Relaxed surfaces of CoCu2Ga7 (P4/mnc)

Miller indices refer to the conventional cell with roughly a = 6.4 Å, c = 15.0 Å. A slab's termination, or an adsorbate's site, needn't be the most stable one. Unless it was free, the lattice is the bulk crystal's, which may come from another functional.

A (001) slab (4 Co, 8 Cu and 28 Ga atoms), relaxed in r2SCAN with the first 15 atoms held:
40
Lattice="6.2765 0 0 0 6.2765 0 0 0 27.9246" pbc="T T F"
Cu 2.596 1.428 11.472
Cu 4.848 2.596 11.472
Cu 1.428 3.68 11.472
Cu 3.68 4.848 11.472
Ga 4.434 0.543 12.938
Ga 0.543 1.843 12.938
Ga 5.734 4.434 12.938
Ga 1.843 5.734 12.938
Ga 3.138 3.138 13.438
Co 0 0 14.486
Ga 2.198 0.94 15.181
Ga 5.336 2.198 15.181
Ga 0.94 4.078 15.181
Ga 4.078 5.336 15.181
Co 3.138 3.138 15.875
Co 3.138 3.138 7.262
Ga 1.519 1.539 7.418
Ga 4.738 1.519 7.418
Ga 4.758 4.738 7.418
Ga 1.539 4.758 7.418
Co 0 0 8.458
Ga 3.138 3.138 9.549
Ga 4.419 0.501 9.988
Ga 0.501 1.857 9.988
Ga 5.776 4.419 9.988
Ga 1.857 5.776 9.988
Ga 0 0 16.915
Ga 3.702 1.35 17.476
Ga 1.35 2.575 17.476
Ga 4.926 3.702 17.476
Ga 2.575 4.926 17.476
Cu 1.767 0.446 18.876
Cu 5.83 1.767 18.876
Cu 0.446 4.509 18.876
Cu 4.509 5.83 18.876
Ga 3.928 1.434 20.567
Ga 1.434 2.348 20.567
Ga 4.842 3.928 20.567
Ga 2.348 4.842 20.567
Ga 0 0 21.005

A (001) slab (8 Co, 16 Cu and 56 Ga atoms), relaxed in r2SCAN with the first 30 atoms held:
80
Lattice="8.8763 0 0 0 8.8763 0 0 0 28.9725" pbc="T T F"
Cu 6.03 0.826 12.52
Cu 3.612 1.592 12.52
Cu 0.826 2.846 12.52
Cu 7.284 3.612 12.52
Cu 1.592 5.264 12.52
Cu 8.05 6.03 12.52
Cu 5.264 7.284 12.52
Cu 2.846 8.05 12.52
Ga 1.687 0.919 13.986
Ga 7.957 1.687 13.986
Ga 5.357 2.751 13.986
Ga 2.751 3.519 13.986
Ga 6.125 5.357 13.986
Ga 3.519 6.125 13.986
Ga 0.919 7.189 13.986
Ga 7.189 7.957 13.986
Ga 4.438 0 14.486
Ga 0 4.438 14.486
Co 0 0 15.534
Co 4.438 4.438 15.534
Ga 6.657 0.89 16.228
Ga 0.89 2.219 16.228
Ga 3.548 2.219 16.228
Ga 6.657 3.548 16.228
Ga 2.219 5.328 16.228
Ga 5.328 6.657 16.228
Ga 7.987 6.657 16.228
Ga 2.219 7.987 16.228
Co 4.438 0 16.923
Co 0 4.438 16.923
Ga 0 0 6.65
Co 4.438 0 8.315
Co 0 4.438 8.315
Ga 2.154 0.038 8.391
Ga 8.838 2.154 8.391
Ga 0.038 6.722 8.391
Ga 6.722 8.838 8.391
Ga 4.462 2.272 8.527
Ga 2.272 4.414 8.527
Ga 6.605 4.462 8.527
Ga 4.414 6.605 8.527
Co 4.438 4.438 9.524
Co 0 0 9.592
Ga 4.438 0 10.605
Ga 0 4.438 10.605
Ga 1.691 0.948 11.003
Ga 7.928 1.691 11.003
Ga 0.948 7.185 11.003
Ga 7.185 7.928 11.003
Ga 5.396 2.777 11.069
Ga 2.777 3.481 11.069
Ga 6.099 5.396 11.069
Ga 3.481 6.099 11.069
Ga 4.438 4.438 17.919
Ga 0 0 18.02
Ga 2.685 0.919 18.441
Ga 7.958 2.685 18.441
Ga 0.919 6.192 18.441
Ga 6.192 7.958 18.441
Ga 5.287 1.579 18.58
Ga 1.579 3.59 18.58
Ga 7.297 5.287 18.58
Ga 3.59 7.297 18.58
Cu 3.568 2.879 19.817
Cu 5.997 3.568 19.817
Cu 2.879 5.308 19.817
Cu 5.308 5.997 19.817
Cu 7.287 0.874 20.032
Cu 0.874 1.589 20.032
Cu 8.002 7.287 20.032
Cu 1.589 8.002 20.032
Ga 2.961 0.793 21.352
Ga 8.084 2.961 21.352
Ga 0.793 5.915 21.352
Ga 5.915 8.084 21.352
Ga 5.336 1.844 21.596
Ga 1.844 3.54 21.596
Ga 7.032 5.336 21.596
Ga 3.54 7.032 21.596
Ga 4.438 4.438 22.035

A (101) slab (8 Co, 16 Cu and 56 Ga atoms), relaxed in r2SCAN with the first 32 atoms held:
80
Lattice="6.2765 0 0 0 16.1059 0 0 0 24.7024" pbc="T T F"
Ga 1.843 7.968 10.532
Ga 1.295 16.021 10.532
Co 3.138 1.553 10.636
Ga 5.734 4.762 10.587
Co 0 9.606 10.636
Ga 3.681 12.815 10.587
Cu 3.68 6.273 10.776
Cu 5.735 14.326 10.776
Ga 3.138 3.796 11.585
Ga 0 11.849 11.585
Ga 5.734 7.462 11.729
Ga 3.681 15.515 11.729
Ga 5.336 1.826 11.772
Ga 4.078 9.879 11.772
Cu 1.428 5.818 11.852
Cu 1.71 13.871 11.852
Ga 2.198 1.335 12.931
Cu 4.848 5.396 12.85
Ga 0.94 9.388 12.931
Cu 4.566 13.449 12.85
Ga 0.543 3.752 12.973
Ga 2.595 11.805 12.973
Ga 3.138 7.417 13.117
Ga 0 15.47 13.117
Cu 2.596 4.941 13.926
Cu 0.542 12.993 13.926
Co 0 1.608 14.067
Ga 0.543 6.452 14.116
Co 3.138 9.661 14.067
Ga 2.595 14.505 14.116
Ga 4.434 3.245 14.17
Ga 4.981 11.298 14.17
Cu 4.86 7.782 7.24
Cu 4.555 15.835 7.24
Ga 6.132 1.664 7.366
Ga 1.978 3.255 7.421
Ga 0.473 6.162 7.447
Ga 3.282 9.717 7.366
Ga 1.16 11.308 7.421
Ga 2.665 14.215 7.447
Ga 2.447 0.72 8.016
Ga 4.301 5.415 8.007
Ga 0.691 8.773 8.016
Ga 5.113 13.468 8.007
Cu 2.681 7.253 8.212
Cu 0.458 15.306 8.212
Co 6.256 4.001 8.427
Co 3.159 12.054 8.427
Ga 4.183 2.865 8.836
Ga 5.231 10.918 8.836
Ga 1.897 5.182 9.394
Ga 1.241 13.235 9.394
Ga 4.929 0.295 9.594
Ga 4.486 8.348 9.594
Ga 0.968 2.5 10.051
Ga 2.171 10.553 10.051
Ga 4.106 0.661 14.651
Ga 5.309 8.714 14.651
Ga 1.791 2.866 15.109
Ga 1.348 10.919 15.109
Ga 4.379 6.031 15.308
Ga 5.035 14.084 15.308
Ga 1.045 0.296 15.866
Ga 2.093 8.349 15.866
Co 0.021 7.213 16.276
Co 3.118 15.266 16.276
Cu 3.596 3.961 16.49
Cu 5.819 12.014 16.49
Ga 5.585 2.441 16.687
Ga 1.975 5.799 16.696
Ga 3.83 10.493 16.687
Ga 1.163 13.852 16.696
Ga 2.994 1.497 17.337
Ga 5.803 5.052 17.255
Ga 4.299 7.959 17.281
Ga 0.144 9.55 17.337
Ga 3.612 13.105 17.255
Ga 5.116 16.012 17.281
Cu 1.417 3.432 17.462
Cu 1.721 11.485 17.462

A (112) slab (12 Co, 24 Cu and 84 Ga atoms), relaxed in r2SCAN with the first 40 atoms held:
120
Lattice="8.8763 0 0 0 17.2856 0 0 0 24.9062" pbc="T T F"
Ga 5.357 1.961 10.878
Cu 7.284 3.661 10.892
Ga 3.519 10.604 10.878
Cu 1.592 12.303 10.892
Ga 0 5.772 11.193
Ga 0 14.415 11.193
Ga 2.219 7.724 11.324
Ga 6.657 16.366 11.324
Cu 0.826 3.267 11.55
Cu 8.05 11.91 11.55
Ga 2.751 4.871 11.725
Co 4.438 6.671 11.731
Ga 6.125 13.513 11.725
Co 4.438 15.314 11.731
Ga 7.957 1.414 11.792
Ga 0.919 10.057 11.792
Ga 5.357 4.476 12.384
Co 0 7.862 12.444
Ga 3.519 13.119 12.384
Co 0 16.505 12.444
Ga 1.687 1.02 12.45
Ga 7.189 9.663 12.45
Cu 3.612 2.623 12.626
Cu 5.264 11.266 12.626
Ga 6.657 6.81 12.851
Ga 2.219 15.453 12.851
Ga 4.438 0.119 12.982
Ga 4.438 8.762 12.982
Cu 6.03 2.23 13.283
Ga 7.957 3.93 13.297
Cu 2.846 10.873 13.283
Ga 0.919 12.573 13.297
Ga 7.189 0.076 14.028
Ga 1.687 3.536 13.956
Ga 0.89 6.127 13.992
Ga 3.548 6.127 13.992
Ga 1.687 8.719 14.028
Ga 7.189 12.179 13.956
Ga 5.328 14.77 13.992
Ga 7.987 14.77 13.992
Ga 1.045 4.313 6.885
Ga 7.832 12.955 6.885
Cu 3.034 5.826 7.256
Cu 5.842 14.469 7.256
Ga 3.698 3.543 7.599
Ga 4.443 7.915 7.571
Ga 5.179 12.186 7.599
Ga 4.433 16.558 7.571
Ga 7.248 7.16 7.682
Ga 1.628 15.803 7.682
Ga 2.254 1.125 7.802
Cu 5.44 5.56 7.804
Ga 6.622 9.767 7.802
Cu 3.436 14.203 7.804
Ga 0.953 6.788 7.994
Ga 7.923 15.431 7.994
Co 0.103 0.276 8.175
Co 8.773 8.919 8.175
Ga 6.108 3.214 8.521
Ga 2.768 11.856 8.521
Ga 6.672 0.524 8.612
Cu 7.915 4.853 8.553
Ga 2.204 9.167 8.612
Cu 0.962 13.496 8.553
Co 4.422 1.459 8.724
Co 4.454 10.102 8.724
Ga 0.001 2.544 8.845
Ga -0.001 11.187 8.845
Cu 1.439 4.668 9.49
Cu 7.437 13.311 9.49
Ga 3.539 6.086 9.561
Ga 5.337 14.728 9.561
Ga 2.786 2.608 10.112
Ga 6.091 11.251 10.112
Ga 6.202 5.879 10.164
Ga 8.018 8.267 10.225
Ga 2.675 14.522 10.164
Ga 0.858 16.91 10.225
Ga 5.308 8.466 10.281
Ga 3.568 17.109 10.281
Cu 2.879 1.38 14.693
Ga 7.939 8.396 14.665
Cu 5.997 10.023 14.693
Ga 0.937 17.039 14.665
Ga 4.429 3.5 14.891
Ga 4.447 12.142 14.891
Ga 6.659 5.491 15.12
Ga 2.217 14.134 15.12
Cu 5.312 1.079 15.444
Cu 3.564 9.722 15.444
Ga 7.293 2.544 15.554
Co 0.008 4.398 15.614
Ga 1.583 11.187 15.554
Co 8.868 13.04 15.614
Ga 5.248 7.865 15.702
Ga 3.628 16.508 15.702
Co 4.425 5.611 16.186
Co 4.451 14.254 16.186
Cu 7.988 0.326 16.533
Ga 0.951 2.235 16.452
Ga 2.219 4.737 16.491
Ga 2.774 7.393 16.534
Cu 0.888 8.969 16.533
Ga 7.926 10.878 16.452
Ga 6.658 13.38 16.491
Ga 6.102 16.036 16.534
Ga 8.872 6.623 16.68
Ga 0.004 15.266 16.68
Cu 7.287 8.558 17.061
Cu 1.589 17.201 17.061
Ga 3.452 1.504 17.338
Ga 5.425 10.147 17.338
Ga 4.815 3.72 17.563
Ga 4.061 12.363 17.563
Ga 7.521 4.217 17.708
Ga 1.355 12.86 17.708
Ga 6.161 6.445 17.767
Ga 2.715 15.087 17.767
Ga 6.222 1.432 18.027
Ga 2.655 10.075 18.027

A (100) slab (8 Co, 16 Cu and 56 Ga atoms), relaxed in r2SCAN:
80
Lattice="6.2765 0 0 0 14.8325 0 0 0 26.4111" pbc="T T F"
Ga 6.126 6.098 7.117
Ga 6.126 8.735 7.117
Cu 6.093 0 7.501
Ga 4.554 1.768 7.458
Ga 4.554 13.064 7.458
Ga 1.163 4.134 7.879
Ga 1.163 10.698 7.879
Ga 3.529 5.366 8.14
Cu 1.982 7.416 8.102
Ga 3.529 9.466 8.14
Ga 1.404 1.458 8.484
Ga 1.404 13.374 8.484
Co 3.125 3.089 8.655
Co 3.125 11.743 8.655
Cu 4.668 7.416 8.889
Ga 5.285 3.649 9.521
Ga 5.285 11.183 9.521
Ga 0.516 6.049 9.819
Ga 0.516 8.784 9.819
Cu 5.829 0 9.988
Ga 3.638 1.358 10.165
Ga 3.638 13.475 10.165
Cu 2.622 7.416 10.465
Ga 2.081 3.655 10.683
Ga 2.081 11.177 10.683
Ga 4.421 5.902 11.033
Ga 4.421 8.93 11.033
Cu 1.697 0 11.143
Ga 6.224 1.952 11.553
Ga 6.224 12.88 11.553
Co 6.215 4.404 11.687
Co 6.215 10.428 11.687
Cu 4.471 0 12.141
Ga 1.818 5.848 12.222
Ga 1.818 8.985 12.222
Ga 4.047 3.759 12.629
Ga 4.047 11.073 12.629
Ga 2.546 1.492 12.899
Ga 2.546 13.34 12.899
Cu 3.565 7.416 13.057
Cu 0.427 0 13.355
Ga 5.684 5.924 13.512
Ga 5.684 8.909 13.512
Ga 0.909 3.657 13.782
Ga 0.909 11.175 13.782
Ga 4.956 1.569 14.189
Ga 4.956 13.264 14.189
Cu 1.333 7.416 14.27
Co 3.076 3.012 14.724
Co 3.076 11.821 14.724
Ga 3.086 5.464 14.858
Ga 3.086 9.369 14.858
Cu 4.835 7.416 15.268
Ga 1.282 1.514 15.378
Ga 1.282 13.318 15.378
Ga 5.219 3.761 15.728
Ga 5.219 11.072 15.728
Cu 5.761 0 15.946
Ga 0.499 6.059 16.246
Ga 0.499 8.774 16.246
Cu 2.691 7.416 16.424
Ga 3.654 1.368 16.592
Ga 3.654 13.465 16.592
Ga 2.147 3.767 16.891
Ga 2.147 11.066 16.891
Cu 1.53 0 17.522
Co 6.263 4.327 17.756
Co 6.263 10.506 17.756
Ga 4.542 5.958 17.927
Ga 4.542 8.875 17.927
Cu 5.12 0 18.309
Ga 0.391 2.05 18.271
Ga 0.391 12.782 18.271
Ga 4.301 3.282 18.532
Ga 4.301 11.55 18.532
Cu 2.955 7.416 18.911
Ga 1.416 5.648 18.953
Ga 1.416 9.185 18.953
Ga 2.988 1.319 19.294
Ga 2.988 13.514 19.294

A (102) slab (12 Co, 24 Cu and 84 Ga atoms), relaxed in r2SCAN:
120
Lattice="6.2765 0 0 0 19.4314 0 0 0 28.4293" pbc="T T F"
Ga 3.911 10.892 7.01
Ga 0.553 1.592 7.289
Cu 4.927 3.182 7.574
Ga 4.429 0.679 7.717
Ga 5.187 14.729 7.681
Co 0.04 18.723 7.728
Ga 4.558 17.229 7.86
Ga 1.368 16.803 7.976
Ga 6.066 9.86 8.118
Ga 3.469 5.083 8.196
Ga 5.147 7.397 8.188
Cu 5.876 12.365 8.193
Cu 2.771 2.391 8.322
Cu 1.839 11.327 8.393
Ga 1.293 14.108 8.358
Ga 0.764 3.88 8.568
Ga 3.563 13.069 8.617
Ga 2.074 19.377 8.639
Ga 1.216 6.417 8.772
Co 3.175 15.553 8.962
Ga 2.628 9.192 9.109
Co 3.274 6.99 9.887
Cu 4.442 11.113 9.873
Ga 5.83 18.773 9.928
Ga 4.515 3.113 10.021
Ga 5.352 5.778 10.349
Cu 3.688 0.699 10.441
Ga 4.946 15.184 10.426
Ga 4.862 8.741 10.525
Ga 3.156 17.471 10.502
Ga 1.78 2.315 10.586
Cu 0.577 10.282 10.558
Ga 0.009 12.791 10.707
Ga 2.354 4.933 11.017
Ga 2.1 14.579 10.969
Ga 1.308 7.878 11.142
Ga 2.537 11.738 11.237
Co 0.107 3.9 11.413
Cu 1.525 19.328 11.403
Ga 5.794 1.511 11.704
Ga 0.592 16.998 11.741
Cu 4.825 18.7 12.205
Ga 3.676 6.982 12.284
Ga 4.938 10.818 12.328
Co 6.226 14.7 12.331
Ga 4.223 3.814 12.619
Ga 4.002 13.567 12.639
Cu 5.759 8.374 12.887
Ga 0.069 5.775 12.974
Ga 1.32 10.068 13.018
Ga 4.553 16.339 12.955
Ga 3.175 1.085 13.069
Cu 2.622 17.86 13.123
Ga 1.07 3.004 13.445
Ga 0.865 12.694 13.495
Ga 1.903 15.427 13.598
Ga 0.527 19.259 13.709
Cu 1.709 7.603 13.769
Co 3.08 11.585 13.793
Ga 3.65 9.23 14.135
Ga 2.627 5.305 14.295
Co 3.196 2.95 14.637
Cu 4.568 6.932 14.66
Ga 5.75 14.708 14.72
Ga 4.374 18.539 14.832
Ga 5.412 1.841 14.934
Ga 5.207 11.531 14.984
Cu 3.655 16.106 15.306
Ga 4.957 4.467 15.411
Ga 3.101 13.45 15.361
Cu 0.517 6.161 15.542
Ga 6.207 8.76 15.455
Ga 1.723 17.627 15.474
Ga 2.274 0.967 15.791
Ga 2.053 10.721 15.81
Ga 1.339 3.716 16.101
Ga 2.601 7.553 16.145
Co 0.05 19.266 16.098
Cu 1.452 15.266 16.224
Ga 0.482 13.024 16.725
Ga 5.684 16.968 16.688
Co 6.169 10.635 17.016
Cu 4.752 14.638 17.027
Ga 3.739 2.797 17.193
Ga 4.968 6.657 17.288
Ga 3.923 9.602 17.412
Ga 4.176 19.388 17.461
Ga 6.268 1.744 17.722
Ga 4.497 12.22 17.843
Cu 5.699 4.253 17.871
Ga 1.414 5.793 17.904
Ga 3.12 16.495 17.927
Cu 2.589 13.836 17.988
Ga 1.33 18.782 18.004
Ga 0.925 8.757 18.08
Ga 1.761 11.422 18.408
Co 3.002 7.545 18.542
Ga 0.447 15.193 18.501
Cu 1.834 3.421 18.556
Ga 3.648 5.343 19.32
Co 3.101 18.413 19.468
Ga 5.061 8.118 19.657
Ga 2.714 1.466 19.812
Ga 4.202 14.589 19.79
Ga 5.513 10.655 19.861
Cu 4.437 3.208 20.036
Ga 4.983 0.427 20.072
Cu 3.505 12.144 20.107
Cu 0.401 2.17 20.236
Ga 1.129 7.138 20.241
Ga 2.807 9.452 20.233
Ga 0.21 4.675 20.311
Ga 4.908 17.163 20.454
Ga 1.718 16.737 20.569
Ga 1.848 13.856 20.713
Co 6.237 15.243 20.702
Ga 1.089 19.237 20.748
Cu 1.35 11.352 20.855
Ga 5.724 12.943 21.141
Ga 2.365 3.642 21.419

A (103) slab (12 Co, 24 Cu and 84 Ga atoms), relaxed in r2SCAN:
120
Lattice="6.2765 0 0 0 23.9698 0 0 0 25.8142" pbc="T T F"
Ga 4.1 4.167 6.549
Ga 5.315 16.151 6.549
Ga 0.203 3.196 7.45
Ga 2.935 15.181 7.45
Ga 1.029 0.644 7.522
Ga 2.109 12.629 7.522
Ga 5.305 8.013 7.989
Ga 4.109 19.998 7.989
Cu 6 5.567 8.052
Cu 3.415 17.552 8.052
Ga 2.852 2.355 8.215
Ga 0.286 14.34 8.215
Ga 3.673 6.186 8.33
Ga 5.742 18.171 8.33
Ga 1.399 7.273 8.556
Ga 4.635 10.418 8.588
Ga 1.739 19.258 8.556
Ga 4.78 22.403 8.588
Cu 1.917 4.569 8.698
Ga 1.496 10.072 8.688
Co 0.102 11.976 8.727
Cu 1.221 16.554 8.698
Ga 1.642 22.057 8.688
Co 3.036 23.961 8.727
Ga 5.1 1.266 8.87
Ga 4.315 13.25 8.87
Co 3.243 8.58 9.342
Co 6.171 20.565 9.342
Cu 4.528 3.925 9.372
Cu 4.887 15.91 9.372
Cu 0.459 2.893 10.11
Cu 2.679 14.878 10.11
Ga 1.315 0.531 10.229
Ga 1.823 12.516 10.229
Ga 0.054 5.394 10.552
Ga 3.085 17.379 10.552
Ga 4.921 7.78 10.734
Ga 4.494 19.765 10.734
Ga 5.662 11.696 10.916
Ga 3.753 23.681 10.916
Ga 2.647 4.189 10.984
Ga 0.491 16.174 10.984
Ga 2.166 7.213 11.208
Ga 3.151 10.167 11.23
Ga 0.972 19.197 11.208
Ga 6.263 22.152 11.23
Ga 4.944 3.06 11.787
Ga 4.471 15.045 11.787
Cu 5.844 0.646 11.968
Cu 3.571 12.631 11.968
Ga 1.458 2.201 12.331
Ga 1.68 14.186 12.331
Co 6.269 6.969 12.45
Ga 0.644 9.321 12.372
Co 3.146 18.954 12.45
Ga 2.494 21.306 12.372
Ga 4.001 5.842 12.631
Ga 5.414 17.827 12.631
Cu 1.278 11.705 12.661
Cu 1.86 23.69 12.661
Ga 0.863 4.778 13.183
Cu 4.998 10.9 13.153
Ga 2.275 16.763 13.183
Cu 4.416 22.884 13.153
Ga 3.782 1.299 13.442
Co 3.131 3.65 13.364
Ga 5.633 13.284 13.442
Co 0.007 15.635 13.364
Ga 4.597 8.419 13.483
Ga 4.818 20.404 13.483
Cu 2.706 9.974 13.846
Cu 0.433 21.958 13.846
Ga 1.806 7.56 14.027
Ga 1.333 19.545 14.027
Ga 0.013 0.453 14.584
Ga 5.304 3.407 14.606
Ga 3.125 12.438 14.584
Ga 4.11 15.392 14.606
Ga 5.785 6.431 14.83
Ga 3.63 18.415 14.83
Ga 0.614 10.909 14.898
Ga 2.524 22.894 14.898
Ga 1.783 2.84 15.08
Ga 1.356 14.825 15.08
Ga 3.192 5.226 15.262
Ga 6.223 17.211 15.262
Ga 4.454 10.089 15.585
Ga 4.961 22.074 15.585
Cu 3.597 7.727 15.704
Cu 5.817 19.712 15.704
Cu 1.389 6.695 16.442
Cu 1.749 18.68 16.442
Co 0.105 2.04 16.472
Co 3.033 14.025 16.472
Ga 1.962 9.354 16.944
Ga 1.176 21.339 16.944
Ga 4.634 0.548 17.126
Cu 5.055 6.051 17.116
Co 6.174 10.629 17.088
Ga 4.78 12.533 17.126
Cu 4.359 18.036 17.116
Co 3.24 22.614 17.088
Ga 1.497 0.202 17.227
Ga 1.641 12.187 17.227
Ga 4.538 3.347 17.259
Ga 4.877 15.331 17.259
Ga 0.535 4.433 17.484
Ga 2.604 16.418 17.484
Ga 5.99 8.265 17.599
Ga 3.425 20.249 17.599
Ga 2.167 2.607 17.825
Cu 2.861 5.053 17.762
Ga 0.971 14.592 17.825
Cu 0.277 17.038 17.762
Ga 4.167 9.976 18.292
Ga 5.248 21.961 18.292
Ga 3.342 7.424 18.364
Ga 6.073 19.409 18.364
Ga 0.962 6.453 19.265
Ga 2.177 18.438 19.265

A (111) slab (12 Co, 24 Cu and 84 Ga atoms), relaxed in r2SCAN with the first 42 atoms held:
120
Lattice="8.8763 0 0 4.4381 15.4823 0 0 0 26.7163" pbc="T T F"
Ga 9.795 5.481 11.143
Ga 3.519 2.367 11.322
Ga 6.657 15.473 11.443
Ga 6.125 9.998 11.693
Cu 8.05 3.745 11.833
Ga 8.876 13.549 11.796
Cu 10.469 11.429 12.024
Ga 6.125 2.147 12.057
Co 4.438 14.553 12.096
Ga 3.519 5.176 12.162
Ga 5.328 7.477 12.295
Ga 7.987 7.477 12.295
Ga 3.519 9.778 12.428
Co 4.438 0.401 12.494
Ga 6.125 12.807 12.533
Cu 1.592 3.525 12.567
Ga 8.876 1.405 12.795
Cu 8.05 11.209 12.758
Ga 6.125 4.956 12.898
Ga 11.095 14.963 13.148
Ga 12.395 12.586 13.268
Ga 9.795 9.473 13.448
Ga 2.219 7.096 13.569
Ga 2.751 1.62 13.819
Ga 8.876 5.172 13.922
Cu 5.264 10.85 13.959
Cu 7.284 3.052 14.15
Co 4.438 6.176 14.222
Ga 7.189 9.252 14.183
Ga 9.795 12.281 14.288
Ga 5.328 14.582 14.421
Ga 7.987 14.582 14.421
Ga 5.357 1.4 14.554
Co 8.876 7.506 14.62
Ga 2.751 4.429 14.659
Cu 11.722 10.63 14.693
Cu 0.826 2.832 14.884
Ga 4.438 8.51 14.921
Ga 7.189 12.061 15.024
Ga 6.657 6.586 15.273
Ga 5.357 4.209 15.394
Ga 7.957 1.095 15.574
Ga 7.83 3.585 7.208
Ga 10.579 10.962 7.348
Ga 6.724 1.037 7.492
Ga 7.682 6.338 7.53
Ga 1.561 3.453 7.717
Ga 4.494 14.729 7.684
Ga 4.481 2.699 7.84
Cu 3.457 4.908 7.831
Ga 8.731 8.65 7.828
Ga 7.9 11.171 7.932
Cu 5.92 12.65 7.902
Co 4.565 0.351 8.026
Ga 2.283 0.807 8.128
Ga 10.513 14.009 8.054
Cu 5.899 4.743 8.228
Co 8.891 1.644 8.293
Ga 2.532 8.362 8.419
Cu 12.366 12.507 8.429
Ga 10.207 6.031 8.486
Ga 7.913 13.818 8.574
Ga 5.345 10.582 8.987
Ga 4.437 6.466 9.432
Ga 6.605 8.191 9.521
Ga 7.129 2.833 9.646
Cu 9.725 12.088 9.677
Ga 11.731 10.587 9.92
Cu 2.748 4.281 10.072
Co 8.879 7.452 10.088
Ga 5.372 13.453 10.112
Ga 5.259 0.322 10.203
Ga 8.129 0.362 10.185
Ga 7.258 5.612 10.25
Ga 1.018 2.511 10.277
Co 4.411 8.748 10.367
Cu 7.337 11.934 10.43
Ga 8.879 9.825 10.542
Cu 5.241 4.146 10.62
Ga 11.559 13.43 10.729
Ga 11.072 7.846 11.048
Ga 11.119 14.213 15.668
Ga 10.632 8.629 15.988
Cu 3.636 2.43 16.096
Ga 4.435 12.234 16.174
Cu 5.978 10.125 16.286
Co 8.903 13.311 16.349
Ga 7.858 4.065 16.44
Ga 1.619 0.965 16.467
Ga 9.623 6.215 16.531
Ga 3.617 6.255 16.513
Cu 6.128 2.296 16.644
Ga 7.942 8.606 16.604
Co 4.436 14.607 16.629
Ga 10.46 11.472 16.797
Cu 3.59 9.971 17.039
Ga 1.747 3.744 17.071
Ga 6.71 13.868 17.195
Ga 4.439 0.111 17.284
Ga 7.97 11.477 17.729
Ga 5.402 8.241 18.142
Ga 7.546 0.546 18.231
Cu 9.825 9.552 18.287
Ga 10.783 13.697 18.297
Co 8.862 4.933 18.423
Cu 2.978 1.834 18.488
Ga 6.593 5.77 18.589
Co 4.311 6.226 18.69
Ga 2.802 8.05 18.663
Cu 7.394 9.409 18.814
Ga 5.414 10.888 18.784
Cu 5.419 1.669 18.885
Ga 4.395 3.877 18.876
Ga 4.583 13.409 18.888
Ga 7.316 3.124 18.999
Ga 8.821 7.33 19.033
Ga 1.195 0.238 19.186
Ga 2.152 5.539 19.225
Ga 11.612 11.097 19.369
Ga 1.046 2.991 19.509

A (110) slab (12 Co, 24 Cu and 84 Ga atoms), relaxed in r2SCAN with the first 46 atoms held:
120
Lattice="8.8763 0 0 0 14.8325 0 0 0 27.4544" pbc="T T F"
Cu 8.05 0 11.414
Cu 5.264 7.416 11.414
Ga 3.519 1.466 11.508
Ga 0.919 5.95 11.508
Ga 0.919 8.882 11.508
Ga 3.519 13.367 11.508
Ga 5.328 3.708 12.04
Ga 7.987 3.708 12.04
Ga 5.328 11.124 12.04
Ga 7.987 11.124 12.04
Ga 0.919 1.466 12.573
Ga 3.519 5.95 12.573
Ga 3.519 8.882 12.573
Ga 0.919 13.367 12.573
Cu 5.264 0 12.667
Cu 8.05 7.416 12.667
Ga 7.189 1.466 13.34
Ga 6.125 5.95 13.34
Ga 6.125 8.882 13.34
Ga 7.189 13.367 13.34
Cu 2.846 0 13.433
Ga 2.219 3.708 13.37
Cu 1.592 7.416 13.433
Ga 2.219 11.124 13.37
Ga 4.438 1.966 14.259
Co 0 3.014 14.259
Co 4.438 4.402 14.259
Ga 0 5.45 14.259
Ga 0 9.382 14.259
Co 4.438 10.43 14.259
Co 0 11.819 14.259
Ga 4.438 12.867 14.259
Cu 6.03 0 15.085
Ga 6.657 3.708 15.149
Cu 7.284 7.416 15.085
Ga 6.657 11.124 15.149
Ga 1.687 1.466 15.179
Ga 2.751 5.95 15.179
Ga 2.751 8.882 15.179
Ga 1.687 13.367 15.179
Cu 3.612 0 15.852
Ga 7.957 1.466 15.946
Ga 5.357 5.95 15.946
Cu 0.826 7.416 15.852
Ga 5.357 8.882 15.946
Ga 7.957 13.367 15.946
Ga 7.763 1.272 6.814
Ga 7.763 13.561 6.814
Ga 0.697 2.819 7.586
Ga 0.697 12.013 7.586
Ga 5.49 1.443 8.028
Ga 7.709 5.945 8.032
Ga 7.709 8.887 8.032
Ga 5.49 13.389 8.028
Ga 2.863 4.056 8.096
Ga 2.863 10.776 8.096
Cu 0.869 0 8.357
Cu 3.471 7.416 8.492
Ga 2.954 1.368 8.672
Ga 1.372 6.101 8.73
Ga 1.372 8.731 8.73
Ga 2.954 13.465 8.672
Cu 5.925 7.416 8.916
Ga 6.653 3.701 9.039
Ga 6.653 11.131 9.039
Cu 7.37 0 9.082
Ga 4.541 5.476 9.661
Ga 4.541 9.356 9.661
Co 4.418 3.033 9.831
Co 0.009 4.358 9.85
Co 0.009 10.474 9.85
Co 4.418 11.799 9.831
Ga 8.828 1.928 9.958
Ga 8.828 12.905 9.958
Cu 1.665 0 10.687
Ga 6.097 1.448 10.72
Ga 2.203 3.696 10.724
Ga 7.209 5.976 10.721
Ga 7.209 8.856 10.721
Ga 2.203 11.136 10.724
Ga 6.097 13.385 10.72
Cu 2.776 7.416 10.795
Ga 0.818 3.617 16.527
Ga 3.607 3.667 16.486
Ga 0.818 11.216 16.527
Ga 3.607 11.166 16.486
Ga 7.954 5.791 16.946
Ga 7.954 9.042 16.946
Cu 0.989 0 17.027
Ga 5.356 1.51 17.029
Ga 5.356 13.322 17.029
Cu 3.769 7.416 17.204
Cu 6.255 7.416 17.613
Cu 7.288 0 17.685
Ga 1.755 6.003 17.669
Ga 1.755 8.83 17.669
Co 4.437 3.051 18.608
Co 4.437 11.782 18.608
Ga 2.996 1.224 18.714
Ga 6.655 3.736 18.679
Co 0.06 4.455 18.664
Co 0.06 10.377 18.664
Ga 6.655 11.097 18.679
Ga 2.996 13.608 18.714
Ga 8.764 2.064 19.105
Ga 8.764 12.768 19.105
Ga 2.229 3.65 19.189
Ga 2.229 11.183 19.189
Ga 4.419 5.323 19.299
Ga 4.419 9.509 19.299
Cu 1.05 0 19.455
Ga 7.419 6.11 19.648
Cu 3.005 7.416 19.59
Ga 7.419 8.722 19.648
Ga 5.658 1.373 19.759
Ga 5.658 13.459 19.759
Cu 5.418 7.416 19.912
Cu 7.603 0 20.054
Ga 1.099 6.036 20.212
Ga 1.099 8.797 20.212
